Relaxed structures from a DFT study of the gas-phase protolysis InCl3 + N2H4 → In(NH2NH)Cl2 + HCl

They can include metastable forms and fragments. Learned potentials proposed many of the starting structures.

A free molecule (2 Cl, 3 H, 1 In and 2 N atoms, singlet), relaxed in ωB97X-D3(BJ):
8
pbc="F F F"
In -1.396 0.328 -0.271
Cl -2.409 2.22 -1.118
Cl -2.766 -1.406 0.329
N 0.583 0.305 -0.146
H 1.163 1.111 -0.333
N 1.223 -0.811 0.439
H 1.69 -0.55 1.301
H 1.91 -1.196 -0.2

The reactants' complex (3 Cl, 4 H, 1 In and 2 N atoms, singlet), relaxed in ωB97X-D3(BJ):
10
pbc="F F F"
In 0.111 0.241 -1.539
Cl -2.035 0.216 -2.39
Cl 1.324 2.215 -1.704
Cl 1.346 -1.73 -1.507
N -0.252 -0.887 1.353
H 0.044 -0.79 2.318
H 0.4 -1.492 0.861
N -0.248 0.386 0.704
H -1.157 0.819 0.846
H 0.467 1.022 1.057
